Relaxed structures: P4/mmm BaNb7O9(001) on I4/mcm Ba3TiS5(001)

4 cells of BaNb7O9(001) on 1 of Ba3TiS5(001), with [010] along [100]; the film is strained by +0.5% and +0.5% in the plane and −0.2% along its normal. The learned potential PET-MAD placed the film on the substrate, for up to three pairs of terminations. DFT then relaxed up to 6 Å on each side of the interface, with the rest of the substrate held and the rest of the film rigid, and the same atoms of each slab alone.

The interface (22 Ba, 28 Nb, 36 O, 30 S and 6 Ti atoms), relaxed in r2SCAN+rVV10:
122
Lattice="8.4275 0 0 0 8.4275 0 0 0 46.08" pbc="T T F"
S 3.976 4.101 6.666
Ba 3.47 6.873 6.943
Ba 1.348 3.05 7.054
S 2.66 0.915 8.806
S 1.265 5.568 8.848
S 7.304 2.8 8.993
S 5.559 7.115 9.057
Ti 0.041 4.239 10.234
Ti 4.16 8.4 10.24
Ba 4.325 4.189 10.257
Ba 8.389 0.002 10.546
S 5.363 1.309 11.599
S 1.359 3.022 11.601
S 7.19 5.414 11.67
S 2.994 7.146 11.68
S 0 0 13.734
Ba 2.854 1.36 13.734
Ba 7.067 2.854 13.734
S 4.214 4.214 13.734
Ba 1.36 5.574 13.734
Ba 5.574 7.067 13.734
S 5.47 1.257 15.842
S 1.257 2.957 15.842
S 7.171 5.47 15.842
S 2.957 7.171 15.842
Ba 0 0 17.201
Ti 4.214 0 17.201
Ti 0 4.214 17.201
Ba 4.214 4.214 17.201
S 2.957 1.257 18.561
S 7.171 2.957 18.561
S 1.257 5.47 18.561
S 5.47 7.171 18.561
S 0 0 20.668
Ba 5.574 1.36 20.668
Ba 1.36 2.854 20.668
S 4.214 4.214 20.668
Ba 7.067 5.574 20.668
Ba 2.854 7.067 20.668
S 1.217 5.195 22.587
S 5.292 7.422 22.594
S 7.114 2.87 22.968
S 3.004 1.706 23.386
Ba 4.381 4.484 23.746
Ba 8.212 0.037 23.774
Ti 8.364 4.311 24.285
Ti 4.104 8.372 24.303
S 2.342 7.127 24.714
S 7.053 5.874 24.925
S 0.791 3.619 26.326
S 5.201 8.275 26.3
S 4.964 3.715 26.617
Ba 2.874 1.659 27.122
Ba 2.93 5.848 27.28
O 0.807 1.634 29.019
O 2.859 3.744 29.028
O 0.807 5.876 29.015
O 4.952 5.884 29.043
O 2.873 7.983 28.991
O 7.112 7.982 29.034
O 4.924 1.659 29.055
Nb 0.68 3.748 29.081
Nb 5.068 3.752 29.054
O 7.085 3.755 29.058
Nb 0.699 7.972 29.145
Nb 5.074 8.007 29.085
Nb 2.88 7.976 31.047
Nb 4.986 1.638 31.089
Nb 0.772 1.652 31.062
O 2.876 1.652 31.149
Nb 2.86 3.761 31.063
Nb 7.105 3.761 31.112
Nb 0.772 5.868 31.058
O 2.878 5.87 31.131
Nb 4.987 5.879 31.074
Nb 7.097 7.975 31.079
O 7.095 1.653 31.183
O 7.095 5.87 31.178
O 0.789 1.654 33.21
O 4.963 1.655 33.22
Nb 0.779 3.762 33.204
O 2.874 3.763 33.209
Nb 4.971 3.767 33.203
O 7.092 3.763 33.227
O 0.789 5.869 33.209
O 4.964 5.873 33.215
Nb 0.774 7.975 33.216
O 2.876 7.972 33.201
Nb 4.976 7.976 33.207
O 7.089 7.972 33.217
O 2.874 1.66 35.249
O 7.088 1.66 35.249
O 2.874 5.873 35.249
O 7.088 5.873 35.249
Nb 0.769 1.65 35.33
Nb 4.983 1.65 35.33
Nb 2.877 3.766 35.33
Nb 7.091 3.766 35.33
Nb 0.769 5.864 35.33
Nb 4.983 5.864 35.33
Nb 2.877 7.979 35.33
Nb 7.091 7.979 35.33
Nb 0.767 3.769 37.319
Nb 4.981 3.769 37.319
Nb 0.767 7.983 37.319
Nb 4.981 7.983 37.319
O 0.767 1.66 37.434
O 4.981 1.66 37.434
O 2.873 3.768 37.432
O 7.087 3.768 37.432
O 0.767 5.874 37.434
O 4.981 5.874 37.434
O 2.873 7.982 37.432
O 7.087 7.982 37.432
Ba 2.875 1.662 39.245
Ba 7.089 1.662 39.245
Ba 2.875 5.875 39.245
Ba 7.089 5.875 39.245
O 0.76 3.771 39.359
O 4.974 3.771 39.359
O 0.76 7.985 39.359
O 4.974 7.985 39.359

The strained slab of P4/mmm BaNb7O9(001) alone (4 Ba, 28 Nb and 36 O atoms), relaxed in r2SCAN+rVV10:
68
Lattice="8.4275 0 0 0 8.4275 0 0 0 24" pbc="T T F"
O 0.75 1.672 6.858
O 4.963 1.671 6.858
O 2.856 3.779 6.858
O 7.07 3.779 6.858
O 0.75 5.885 6.858
O 4.963 5.885 6.858
O 2.856 7.992 6.858
O 7.07 7.992 6.858
Nb 0.75 3.781 6.966
Nb 4.964 3.781 6.964
Nb 0.75 7.995 6.964
Nb 4.963 7.995 6.966
Nb 0.749 1.668 8.878
Nb 4.963 1.673 8.879
Nb 2.858 3.78 8.879
Nb 7.067 3.78 8.879
Nb 0.749 5.886 8.879
Nb 4.963 5.882 8.878
Nb 2.854 7.994 8.879
Nb 7.072 7.994 8.879
O 2.856 1.673 9.001
O 7.07 1.673 9.002
O 2.856 5.886 9.001
O 7.07 5.886 9.001
O 0.749 1.674 11.04
O 4.963 1.673 11.04
O 2.856 3.779 11.04
Nb 4.963 3.781 11.046
O 7.07 3.778 11.04
O 0.75 5.887 11.04
O 4.963 5.888 11.04
Nb 0.749 7.995 11.046
O 2.856 7.992 11.04
O 7.069 7.992 11.04
Nb 0.749 3.781 11.051
Nb 4.963 7.995 11.051
O 2.854 1.677 13.074
O 7.067 1.677 13.074
O 2.854 5.891 13.074
O 7.067 5.891 13.074
Nb 0.749 1.668 13.154
Nb 4.962 1.668 13.154
Nb 2.857 3.783 13.154
Nb 7.071 3.783 13.154
Nb 0.749 5.881 13.154
Nb 4.962 5.881 13.154
Nb 2.857 7.997 13.154
Nb 7.071 7.997 13.154
Nb 0.747 3.787 15.144
Nb 4.961 3.787 15.144
Nb 0.747 8.001 15.144
Nb 4.961 8.001 15.144
O 0.747 1.678 15.258
O 4.96 1.678 15.258
O 2.853 3.786 15.257
O 7.067 3.786 15.257
O 0.747 5.892 15.258
O 4.96 5.892 15.258
O 2.853 7.999 15.257
O 7.067 7.999 15.257
Ba 2.855 1.679 17.069
Ba 7.068 1.679 17.069
Ba 2.855 5.893 17.069
Ba 7.068 5.893 17.069
O 0.74 3.788 17.183
O 4.954 3.788 17.183
O 0.74 8.002 17.183
O 4.954 8.002 17.183

The interface (22 Ba, 28 Nb, 36 O, 30 S and 6 Ti atoms), relaxed in r2SCAN+rVV10:
122
Lattice="8.4275 0 0 0 8.4275 0 0 0 48" pbc="T T F"
S 3.976 4.101 7.356
Ba 3.47 6.873 7.632
Ba 1.348 3.05 7.744
S 2.66 0.915 9.496
S 1.265 5.568 9.537
S 7.304 2.8 9.683
S 5.559 7.115 9.747
Ti 0.041 4.239 10.924
Ba 4.325 4.189 10.947
Ti 4.16 8.4 10.93
Ba 8.389 0.002 11.236
S 5.363 1.309 12.289
S 1.359 3.022 12.29
S 7.19 5.414 12.359
S 2.994 7.146 12.37
S 0 0 14.424
Ba 2.854 1.36 14.424
Ba 7.067 2.854 14.424
S 4.214 4.214 14.424
Ba 1.36 5.574 14.424
Ba 5.574 7.067 14.424
S 5.47 1.257 16.532
S 1.257 2.957 16.532
S 7.171 5.47 16.532
S 2.957 7.171 16.532
Ba 0 0 17.891
Ti 4.214 0 17.891
Ti 0 4.214 17.891
Ba 4.214 4.214 17.891
S 2.957 1.257 19.25
S 7.171 2.957 19.25
S 1.257 5.47 19.25
S 5.47 7.171 19.25
S 0 0 21.358
Ba 5.574 1.36 21.358
Ba 1.36 2.854 21.358
S 4.214 4.214 21.358
Ba 7.067 5.574 21.358
Ba 2.854 7.067 21.358
S 7.089 3.002 23.432
S 5.421 7.2 23.384
S 3.053 1.423 23.59
S 1.286 5.297 23.583
Ba 8.34 8.389 24.549
Ba 4.346 4.311 24.6
Ti 4.293 0.035 24.88
Ti 8.288 4.154 24.934
S 2.722 7.342 26.071
S 7.168 5.632 26.179
S 5.68 1.043 26.282
S 0.582 2.63 26.487
S 4.08 4.078 27.673
Ba 2.896 1.369 27.88
Ba 1.473 5.356 27.865
Ba 6.773 3.319 28.938
O 1.894 1.126 30.18
O 5.779 1.312 30.207
O 1.764 5.711 30.232
O 5.989 5.538 30.295
Ba 3.939 7.496 30.412
Ba 7.967 7.659 30.384
Ba 3.729 3.467 30.621
O 8.024 1.231 32.213
O 1.714 3.413 32.245
O 5.894 3.412 32.236
O 5.931 7.621 32.243
Nb 1.687 1.29 32.288
O 3.815 1.274 32.259
Nb 5.936 1.327 32.308
Nb 1.663 5.529 32.333
O 3.826 5.538 32.261
Nb 5.994 5.489 32.324
O 8.039 5.596 32.257
O 1.704 7.622 32.253
Nb 3.812 1.299 34.323
Nb 8.029 1.301 34.318
Nb 1.705 3.405 34.32
Nb 5.926 3.396 34.335
Nb 3.805 5.519 34.333
Nb 8.036 5.515 34.349
Nb 1.711 7.629 34.327
Nb 5.921 7.634 34.334
O 3.814 3.408 34.355
O 8.029 3.405 34.381
O 3.816 7.622 34.366
O 8.03 7.625 34.385
Nb 1.712 1.303 36.412
O 3.816 1.298 36.446
Nb 5.925 1.303 36.412
O 8.03 1.298 36.446
O 1.702 3.411 36.447
O 5.916 3.411 36.447
Nb 1.712 5.517 36.412
O 3.816 5.512 36.446
Nb 5.925 5.517 36.412
O 8.03 5.512 36.446
O 1.702 7.625 36.447
O 5.916 7.625 36.447
O 3.816 3.409 38.472
O 8.03 3.409 38.472
O 3.816 7.623 38.472
O 8.03 7.623 38.472
Nb 3.81 1.303 38.633
Nb 8.024 1.303 38.633
Nb 1.711 3.395 38.632
Nb 5.925 3.395 38.632
Nb 3.81 5.517 38.633
Nb 8.024 5.517 38.633
Nb 1.711 7.609 38.632
Nb 5.925 7.609 38.632
Nb 1.713 1.309 40.529
Nb 5.926 1.309 40.529
Nb 1.713 5.523 40.529
Nb 5.926 5.523 40.529
O 3.812 1.305 40.657
O 8.025 1.305 40.657
O 1.706 3.409 40.659
O 5.92 3.409 40.659
O 3.812 5.519 40.657
O 8.025 5.519 40.657
O 1.706 7.622 40.659
O 5.92 7.622 40.659

The strained slab of P4/mmm BaNb7O9(001) alone (4 Ba, 28 Nb and 36 O atoms), relaxed in r2SCAN+rVV10:
68
Lattice="8.4275 0 0 0 8.4275 0 0 0 24" pbc="T T F"
O 1.693 1.284 6.794
O 5.907 1.284 6.794
O 1.693 5.498 6.794
O 5.907 5.498 6.794
Ba 3.799 3.389 6.929
Ba 8.012 3.389 6.929
Ba 3.799 7.603 6.929
Ba 8.012 7.603 6.929
Nb 1.692 1.283 8.846
O 3.799 1.283 8.757
Nb 5.906 1.283 8.846
O 8.013 1.283 8.757
O 1.692 3.39 8.757
O 5.905 3.39 8.757
Nb 1.692 5.497 8.846
O 3.799 5.496 8.757
Nb 5.906 5.497 8.846
O 8.013 5.496 8.757
O 1.692 7.604 8.757
O 5.905 7.604 8.757
Nb 3.798 1.283 10.861
Nb 8.012 1.283 10.861
Nb 1.692 3.389 10.861
O 3.799 3.39 10.892
Nb 5.906 3.389 10.861
O 8.012 3.39 10.892
Nb 3.798 5.496 10.861
Nb 8.012 5.496 10.861
Nb 1.692 7.603 10.861
O 3.799 7.604 10.892
Nb 5.906 7.603 10.861
O 8.012 7.604 10.892
Nb 1.696 1.285 12.938
Nb 5.909 1.285 12.938
Nb 1.696 5.499 12.938
Nb 5.909 5.499 12.938
O 3.8 1.28 12.973
O 8.014 1.28 12.973
O 1.686 3.393 12.973
O 5.9 3.393 12.973
O 3.8 5.494 12.973
O 8.014 5.494 12.973
O 1.686 7.607 12.973
O 5.9 7.607 12.973
O 3.8 3.391 14.998
O 8.014 3.391 14.998
O 3.8 7.605 14.998
O 8.014 7.605 14.998
Nb 3.794 1.285 15.159
Nb 8.008 1.285 15.159
Nb 1.695 3.377 15.159
Nb 5.909 3.377 15.159
Nb 3.794 5.498 15.159
Nb 8.008 5.498 15.159
Nb 1.695 7.591 15.159
Nb 5.909 7.591 15.159
Nb 1.696 1.291 17.055
Nb 5.91 1.291 17.055
Nb 1.696 5.505 17.055
Nb 5.91 5.505 17.055
O 3.795 1.287 17.183
O 8.009 1.287 17.183
O 1.69 3.391 17.185
O 5.904 3.391 17.185
O 3.795 5.501 17.183
O 8.009 5.501 17.183
O 1.69 7.604 17.185
O 5.904 7.604 17.185
